Relaxed structures from a DFT study of Be on C's site next to O on C's site in C (Fd-3m)

They can include metastable forms, forms that only their symmetry keeps from distorting, and reference structures, such as a clean host or a free molecule. Many lattices were held, and may come from another functional. Learned potentials proposed many of the starting structures, and made any amorphous part.

A supercell with the defect (1 Be, 94 C and 1 O atoms, charge -2), relaxed in r2SCAN:
96
Lattice="-7.1196 3.5598 3.5598 -7.1196 -5.3397 1.7799 0 1.7799 8.8994" pbc="T T T"
C -4.023 -2.237 1.352
C -2.251 -0.455 1.353
C -4.936 -3.148 2.211
C -1.358 0.428 2.226
C -4.895 0.453 2.235
C -3.145 -1.35 2.255
C -5.925 -2.4 2.975
C -7.597 -4.035 3.12
C -7.536 -0.455 3.121
C -3.971 -0.352 3.143
C -5.777 1.346 3.117
C -2.203 1.357 3.116
C -10.231 -3.111 4.001
C -6.69 -3.143 3.971
C -8.444 -1.335 4.002
C -6.659 0.457 4.005
C -3.076 0.495 4.018
C -8.464 2.222 4.016
C -4.889 2.237 4.008
O -4.75 -1.002 4.152
C -11.118 -2.229 4.881
C -7.539 -2.224 4.878
Be -4.007 -2.196 4.89
C -9.337 -0.448 4.887
C -2.202 -0.425 4.922
C -5.75 -0.347 4.929
C -7.554 1.337 4.892
C -3.987 1.368 4.908
C -5.784 3.12 4.896
C -8.434 -3.099 5.78
C -13.805 -1.345 5.781
C -10.24 -1.345 5.767
C -6.638 -1.335 5.762
C -8.442 0.45 5.77
C -4.881 0.496 5.827
C -1.316 0.465 5.788
C -6.676 2.23 5.79
C -3.106 2.244 5.792
C -3.048 -1.265 5.856
C -11.118 -0.457 6.649
C -7.552 -3.994 6.677
C -9.333 -2.217 6.667
C -5.783 -2.235 6.679
C -7.545 -0.439 6.66
C -3.974 -0.421 6.699
C -9.342 1.314 6.669
C -2.219 1.345 6.683
C -5.777 1.36 6.696
C -7.578 3.104 6.68
C -10.208 0.399 7.49
C -6.681 -3.105 7.572
C -12.018 -1.328 7.564
C -8.442 -1.338 7.559
C -4.89 -1.329 7.564
C -6.671 0.449 7.568
C -3.116 0.464 7.591
C -8.462 2.22 7.569
C -4.896 2.239 7.579
C -6.689 3.993 7.56
C -9.352 -0.44 8.421
C -11.124 -2.211 8.456
C -7.565 -2.228 8.453
C -12.923 -0.455 8.461
C -5.782 -0.447 8.454
C -7.569 1.332 8.456
C -4.005 1.344 8.472
C -0.451 1.333 8.458
C -5.786 3.113 8.461
C -10.244 -1.322 9.337
C -6.682 -1.341 9.336
C -8.478 0.445 9.327
C -8.461 -3.108 9.351
C -12.083 0.406 9.379
C -4.899 0.441 9.357
C -6.674 2.216 9.354
C -3.126 2.227 9.355
C -5.78 -2.255 10.203
C -9.355 -2.219 10.234
C -11.143 -0.438 10.228
C -7.59 -0.439 10.209
C -9.329 1.358 10.244
C -7.555 3.115 10.242
C -4.004 3.115 10.239
C -5.784 1.318 10.251
C -12.015 -1.343 11.128
C -8.47 -1.339 11.119
C -6.681 0.394 11.122
C -10.237 0.455 11.116
C -8.433 2.216 11.145
C -6.675 4.006 11.126
C -12.9 -0.452 12.004
C -9.345 -0.44 12.006
C -11.123 1.336 12.009
C -9.34 3.114 12.026
C -12.019 0.428 12.883
C -10.239 2.225 12.911

A supercell with the defect (1 Be, 94 C and 1 O atoms, charge -2), relaxed in HSE06:
96
Lattice="-7.1196 3.5598 3.5598 -7.1196 -5.3397 1.7799 0 1.7799 8.8994" pbc="T T T"
C -4.024 -2.237 1.352
C -2.252 -0.456 1.353
C -6.685 -4.905 2.221
C -4.935 -3.15 2.209
C -1.358 0.427 2.226
C -4.896 0.453 2.235
C -3.146 -1.35 2.256
C -5.923 -2.399 2.977
C -7.597 -4.036 3.119
C -7.537 -0.455 3.121
C -3.975 -0.353 3.148
C -5.777 1.347 3.116
C -2.203 1.357 3.116
C -10.231 -3.111 4
C -6.692 -3.146 3.972
C -8.444 -1.335 4.001
C -6.659 0.457 4.005
C -3.074 0.497 4.019
C -8.464 2.222 4.016
C -4.89 2.237 4.008
O -4.744 -0.988 4.158
C -11.118 -2.229 4.88
C -7.539 -2.224 4.877
Be -4.009 -2.195 4.888
C -9.337 -0.448 4.887
C -2.201 -0.424 4.921
C -5.745 -0.347 4.925
C -7.554 1.337 4.892
C -3.987 1.368 4.909
C -5.785 3.12 4.896
C -8.434 -3.099 5.78
C -10.239 -1.346 5.767
C -6.637 -1.335 5.761
C -8.441 0.45 5.77
C -4.88 0.498 5.829
C -1.315 0.465 5.788
C -6.676 2.23 5.79
C -3.106 2.245 5.792
C -3.046 -1.263 5.858
C -11.119 -0.459 6.647
C -7.552 -3.994 6.676
C -9.333 -2.217 6.667
C -5.784 -2.235 6.68
C -7.545 -0.44 6.659
C -3.976 -0.42 6.7
C -9.341 1.314 6.667
C -2.219 1.345 6.683
C -5.778 1.36 6.697
C -7.579 3.104 6.68
C -10.206 0.397 7.487
C -6.681 -3.105 7.572
C -12.018 -1.328 7.563
C -8.442 -1.338 7.558
C -4.89 -1.329 7.564
C -6.671 0.449 7.568
C -3.115 0.465 7.591
C -8.463 2.22 7.569
C -4.895 2.239 7.579
C -6.689 3.992 7.56
C -9.352 -0.441 8.422
C -11.124 -2.212 8.456
C -7.565 -2.228 8.453
C -12.925 -0.457 8.461
C -5.783 -0.447 8.455
C -7.57 1.332 8.456
C -4.005 1.344 8.472
C -0.451 1.333 8.458
C -5.786 3.113 8.461
C -10.243 -1.322 9.337
C -6.682 -1.341 9.336
C -8.478 0.445 9.327
C -8.461 -3.108 9.351
C -12.086 0.403 9.382
C -4.899 0.441 9.357
C -6.674 2.216 9.354
C -3.126 2.227 9.355
C -5.781 -2.256 10.203
C -9.355 -2.22 10.234
C -11.142 -0.439 10.229
C -7.59 -0.439 10.208
C -9.329 1.358 10.245
C -7.555 3.115 10.242
C -4.005 3.115 10.239
C -5.785 1.318 10.251
C -12.014 -1.344 11.128
C -8.469 -1.339 11.119
C -6.682 0.395 11.121
C -10.237 0.454 11.116
C -8.433 2.216 11.145
C -6.675 4.006 11.126
C -12.901 -0.452 12.004
C -9.345 -0.44 12.006
C -11.123 1.336 12.009
C -9.34 3.114 12.026
C -12.019 0.428 12.882
C -10.239 2.224 12.911

A supercell with the defect (1 Be, 94 C and 1 O atoms, charge -2), relaxed in PBEsol:
96
Lattice="-7.1196 3.5598 3.5598 -7.1196 -5.3397 1.7799 0 1.7799 8.8994" pbc="T T T"
C -4.021 -2.237 1.352
C -2.252 -0.456 1.352
C -4.932 -3.149 2.211
C -1.359 0.427 2.226
C -4.895 0.454 2.233
C -3.145 -1.349 2.255
C -5.929 -2.404 2.972
C -7.596 -4.035 3.12
C -7.536 -0.453 3.121
C -3.97 -0.353 3.141
C -5.776 1.346 3.117
C -2.203 1.357 3.116
C -10.231 -3.111 4.001
C -6.691 -3.145 3.975
C -8.444 -1.335 4.002
C -6.66 0.458 4.005
C -3.077 0.493 4.019
C -8.464 2.222 4.016
C -4.889 2.237 4.008
O -4.763 -1.013 4.139
C -11.117 -2.229 4.881
C -7.538 -2.223 4.879
Be -4.01 -2.195 4.887
C -9.337 -0.448 4.887
C -2.202 -0.425 4.921
C -5.752 -0.347 4.93
C -7.554 1.338 4.892
C -3.987 1.367 4.909
C -5.784 3.12 4.896
C -8.434 -3.099 5.78
C -13.804 -1.345 5.782
C -10.239 -1.346 5.767
C -6.638 -1.333 5.763
C -8.441 0.45 5.77
C -4.879 0.495 5.826
C -1.316 0.465 5.788
C -6.676 2.231 5.79
C -3.106 2.245 5.793
C -3.047 -1.262 5.856
C -11.117 -0.458 6.649
C -7.552 -3.994 6.677
C -9.333 -2.217 6.667
C -5.783 -2.234 6.68
C -7.545 -0.439 6.66
C -3.975 -0.421 6.699
C -9.342 1.314 6.668
C -2.219 1.345 6.683
C -5.778 1.359 6.696
C -7.579 3.104 6.68
C -10.205 0.396 7.488
C -6.681 -3.105 7.573
C -12.018 -1.328 7.564
C -8.441 -1.338 7.559
C -4.89 -1.329 7.564
C -6.671 0.45 7.568
C -3.116 0.465 7.591
C -8.463 2.22 7.569
C -4.895 2.239 7.579
C -6.69 3.992 7.56
C -9.352 -0.44 8.422
C -11.124 -2.211 8.457
C -7.565 -2.228 8.454
C -12.923 -0.456 8.462
C -5.782 -0.446 8.455
C -7.57 1.332 8.456
C -4.005 1.344 8.472
C -0.451 1.333 8.459
C -5.786 3.114 8.461
C -10.243 -1.322 9.337
C -6.681 -1.34 9.337
C -8.478 0.445 9.328
C -8.461 -3.107 9.352
C -12.085 0.403 9.383
C -4.899 0.441 9.357
C -6.674 2.217 9.354
C -3.126 2.228 9.355
C -5.78 -2.254 10.204
C -9.355 -2.219 10.235
C -11.142 -0.438 10.228
C -7.589 -0.438 10.21
C -9.33 1.358 10.244
C -7.555 3.115 10.242
C -4.004 3.116 10.239
C -5.784 1.32 10.252
C -12.014 -1.344 11.128
C -8.469 -1.338 11.12
C -6.681 0.398 11.121
C -10.237 0.454 11.116
C -8.433 2.217 11.145
C -6.675 4.007 11.126
C -12.9 -0.452 12.004
C -9.345 -0.439 12.006
C -11.123 1.337 12.009
C -9.34 3.114 12.026
C -12.018 0.428 12.882
C -10.239 2.225 12.911

A supercell with the defect (1 Be, 94 C and 1 O atoms, charge -2), relaxed in RPBE:
96
Lattice="-7.1196 3.5598 3.5598 -7.1196 -5.3397 1.7799 0 1.7799 8.8994" pbc="T T T"
C -4.021 -2.237 1.352
C -2.251 -0.456 1.352
C -4.933 -3.148 2.211
C -1.358 0.427 2.226
C -4.895 0.454 2.233
C -3.144 -1.349 2.254
C -5.929 -2.404 2.971
C -7.596 -4.034 3.12
C -7.536 -0.453 3.121
C -3.968 -0.352 3.138
C -5.777 1.346 3.117
C -2.203 1.357 3.116
C -10.231 -3.111 4.001
C -6.69 -3.144 3.975
C -8.444 -1.335 4.002
C -6.66 0.458 4.006
C -3.077 0.493 4.019
C -8.464 2.222 4.016
C -4.889 2.237 4.008
O -4.764 -1.019 4.138
C -11.118 -2.229 4.881
C -7.538 -2.223 4.879
Be -4.007 -2.198 4.889
C -9.337 -0.448 4.887
C -2.202 -0.425 4.922
C -5.754 -0.347 4.932
C -7.554 1.338 4.892
C -3.987 1.367 4.909
C -5.784 3.12 4.896
C -8.434 -3.099 5.78
C -13.804 -1.345 5.781
C -10.239 -1.346 5.767
C -6.639 -1.333 5.764
C -8.442 0.45 5.77
C -4.88 0.494 5.826
C -1.316 0.465 5.788
C -6.676 2.231 5.79
C -3.106 2.245 5.793
C -3.049 -1.265 5.855
C -11.117 -0.457 6.65
C -7.552 -3.994 6.677
C -9.333 -2.217 6.667
C -5.783 -2.234 6.68
C -7.545 -0.439 6.661
C -3.975 -0.421 6.699
C -9.342 1.315 6.669
C -2.219 1.345 6.683
C -5.778 1.359 6.696
C -7.578 3.104 6.68
C -10.207 0.398 7.49
C -6.68 -3.105 7.572
C -12.018 -1.328 7.564
C -8.442 -1.338 7.559
C -4.89 -1.329 7.564
C -6.671 0.45 7.568
C -3.115 0.465 7.591
C -8.463 2.22 7.57
C -4.895 2.239 7.579
C -6.689 3.993 7.56
C -9.352 -0.44 8.422
C -11.124 -2.211 8.457
C -7.565 -2.228 8.454
C -12.922 -0.455 8.462
C -5.782 -0.446 8.455
C -7.57 1.332 8.456
C -4.005 1.344 8.472
C -0.451 1.333 8.459
C -5.786 3.114 8.461
C -10.243 -1.321 9.337
C -6.681 -1.34 9.337
C -8.478 0.445 9.328
C -8.461 -3.107 9.352
C -12.083 0.405 9.381
C -4.899 0.441 9.357
C -6.674 2.217 9.354
C -3.125 2.228 9.355
C -5.78 -2.254 10.204
C -9.355 -2.219 10.234
C -11.142 -0.438 10.228
C -7.589 -0.438 10.21
C -9.33 1.358 10.244
C -7.555 3.115 10.242
C -4.004 3.116 10.238
C -5.784 1.319 10.252
C -12.014 -1.343 11.128
C -8.469 -1.338 11.12
C -6.681 0.397 11.122
C -10.237 0.454 11.116
C -8.433 2.217 11.145
C -6.675 4.006 11.126
C -12.9 -0.452 12.004
C -9.345 -0.439 12.006
C -11.123 1.337 12.009
C -9.34 3.114 12.026
C -12.018 0.428 12.883
C -10.239 2.225 12.911

A supercell with the defect (1 Be, 214 C and 1 O atoms, charge -2), relaxed in r2SCAN:
216
Lattice="0 0 10.6793 0 -10.6793 0 10.6793 0 0" pbc="T T T"
C 0.441 -10.225 0.437
C 4.005 -10.232 0.442
C 5.792 -8.456 0.439
C 9.35 -8.452 0.443
C 4.012 -6.673 0.447
C 7.572 -6.672 0.447
C 2.23 -4.888 0.449
C 5.788 -4.895 0.446
C 0.446 -3.106 0.448
C 4.005 -3.111 0.445
C 7.564 -3.115 0.446
C 2.222 -1.327 0.442
C 5.781 -1.335 0.442
C 7.551 -10.228 0.452
C 2.241 -8.455 0.461
C 0.447 -6.654 0.468
C 9.348 -4.881 0.459
C 9.346 -1.34 0.451
C 3.12 -9.339 1.341
C 6.668 -9.347 1.339
C 10.234 -9.341 1.333
C 1.34 -7.559 1.345
C 4.9 -7.564 1.333
C 8.459 -7.566 1.336
C 3.118 -5.782 1.338
C 6.677 -5.786 1.337
C 1.337 -3.999 1.338
C 4.895 -4.004 1.335
C 8.455 -4.003 1.34
C 3.113 -2.221 1.333
C 6.672 -2.225 1.332
C 10.231 -2.226 1.339
C 1.329 -0.438 1.33
C 4.891 -0.445 1.331
C 8.451 -0.444 1.334
C 10.24 -5.773 1.351
C 2.222 -10.232 2.225
C 5.778 -10.235 2.222
C 9.343 -10.233 2.223
C 0.445 -8.453 2.229
C 4.005 -8.457 2.225
C 7.564 -8.456 2.226
C 2.227 -6.673 2.232
C 5.788 -6.677 2.226
C 9.346 -6.674 2.231
C 0.446 -4.889 2.234
C 4.007 -4.895 2.227
C 7.566 -4.898 2.228
C 2.225 -3.111 2.225
C 5.784 -3.116 2.224
C 9.343 -3.12 2.225
C 0.443 -1.331 2.223
C 4.002 -1.334 2.222
C 7.562 -1.338 2.22
C 1.33 -9.344 3.119
C 4.887 -9.345 3.107
C 8.452 -9.347 3.114
C 3.113 -7.563 3.12
C 6.673 -7.569 3.116
C 10.233 -7.567 3.122
C 1.336 -5.783 3.121
C 4.896 -5.787 3.116
C 8.455 -5.79 3.121
C 3.115 -4.004 3.116
C 6.674 -4.009 3.115
C 10.235 -4.006 3.118
C 1.333 -2.223 3.113
C 4.893 -2.226 3.113
C 8.453 -2.236 3.104
C 3.111 -0.445 3.112
C 6.67 -0.448 3.109
C 10.229 -0.447 3.112
C 0.437 -10.233 4.01
C 4.002 -10.235 3.998
C 7.559 -10.244 3.995
C 2.219 -8.456 4.012
C 5.77 -8.463 3.99
C 9.342 -8.459 4.014
C 0.443 -6.675 4.012
C 4.006 -6.677 4.008
C 7.567 -6.684 4.013
C 2.226 -4.895 4.008
C 5.786 -4.9 4.005
C 9.345 -4.896 4.008
C 0.444 -3.118 4.001
C 4.004 -3.116 4.004
C 7.562 -3.121 4.001
C 9.338 -1.356 3.984
C 2.222 -1.334 4.001
C 5.782 -1.338 4.002
C 10.215 -9.351 4.912
C 3.118 -9.347 4.889
C 6.652 -9.345 4.872
C 1.323 -7.563 4.911
C 4.896 -7.569 4.893
C 8.454 -7.58 4.911
C 3.116 -5.786 4.897
C 6.677 -5.791 4.897
C 10.236 -5.781 4.899
C 1.337 -4.003 4.894
C 4.894 -4.009 4.894
C 8.454 -4.006 4.895
C 3.112 -2.225 4.893
C 6.671 -2.233 4.892
C 10.234 -2.235 4.882
C 8.457 -0.477 4.866
C 1.331 -0.446 4.891
C 4.888 -0.448 4.891
C 9.308 -10.264 5.771
C 2.232 -10.228 5.771
C 5.775 -10.244 5.779
C 0.423 -8.461 5.817
C 4.006 -8.456 5.784
C 7.56 -8.507 5.781
C 2.228 -6.672 5.792
C 5.793 -6.684 5.787
C 9.344 -6.665 5.793
C 0.451 -4.887 5.788
C 4.008 -4.898 5.786
C 7.565 -4.895 5.784
C 2.226 -3.115 5.784
C 5.781 -3.121 5.783
C 9.344 -3.116 5.782
C 0.435 -1.348 5.769
C 4 -1.338 5.782
C 7.558 -1.349 5.778
C 8.31 -9.516 6.534
C 1.338 -9.36 6.67
C 4.894 -9.348 6.672
C 3.116 -7.566 6.679
C 6.69 -7.58 6.674
C 10.267 -7.471 6.704
C 1.356 -5.76 6.682
C 4.901 -5.79 6.675
C 8.457 -5.774 6.677
C 3.119 -4.003 6.676
C 6.674 -4.007 6.674
C 10.237 -3.997 6.676
C 1.335 -2.224 6.67
C 4.883 -2.236 6.674
C 8.453 -2.227 6.674
C 6.645 -0.478 6.678
C 10.24 -0.456 6.654
C 3.113 -0.444 6.671
C 0.48 -10.278 7.494
C 7.55 -10.264 7.529
C 4.003 -10.233 7.563
C 2.224 -8.452 7.57
C 5.794 -8.46 7.562
C 4.011 -6.674 7.566
C 7.573 -6.666 7.563
C 0.485 -6.626 7.578
C 2.239 -4.881 7.568
C 5.788 -4.896 7.564
C 9.35 -4.881 7.57
C 0.447 -3.108 7.565
C 4.005 -3.12 7.563
C 7.562 -3.116 7.564
C 5.763 -1.357 7.558
C 2.231 -1.339 7.566
C 9.342 -1.331 7.562
O 9.49 -8.125 7.707
C 6.69 -9.352 8.436
C 1.33 -0.44 8.433
C 4.892 -0.447 8.45
C 3.113 -9.341 8.455
Be 10.231 -9.317 8.452
C 4.902 -7.567 8.453
C 1.358 -7.542 8.482
C 8.483 -7.472 8.485
C 3.13 -5.773 8.46
C 6.679 -5.781 8.456
C 10.249 -5.753 8.469
C 1.342 -3.992 8.458
C 4.897 -4.006 8.455
C 8.455 -3.997 8.457
C 3.119 -2.226 8.451
C 6.661 -2.235 8.454
C 10.232 -2.217 8.452
C 8.433 -0.457 8.461
C 2.217 -10.225 9.34
C 5.79 -10.233 9.336
C 4.009 -8.453 9.344
C 7.598 -8.462 9.321
C 2.248 -6.654 9.346
C 5.792 -6.675 9.342
C 4.014 -4.889 9.345
C 2.228 -3.106 9.345
C 5.781 -3.119 9.343
C 9.345 -3.108 9.346
C 0.439 -1.322 9.338
C 4.003 -1.332 9.342
C 7.548 -1.348 9.335
C 9.274 -10.278 9.379
C 0.514 -8.384 9.413
C 9.358 -6.626 9.384
C 0.455 -4.875 9.354
C 7.568 -4.887 9.35
C 8.45 -9.36 10.237
C 1.347 -9.316 10.246
C 4.899 -9.344 10.229
C 3.125 -7.559 10.239
C 6.691 -7.563 10.222
C 1.343 -5.773 10.243
C 4.901 -5.783 10.236
C 3.118 -3.999 10.236
C 6.674 -4.003 10.236
C 10.237 -3.992 10.241
C 1.331 -2.214 10.231
C 4.892 -2.223 10.233
C 8.449 -2.225 10.235
C 3.11 -0.438 10.229
C 6.67 -0.447 10.231
C 10.212 -0.44 10.23
C 10.261 -7.543 10.257
C 8.462 -5.761 10.255
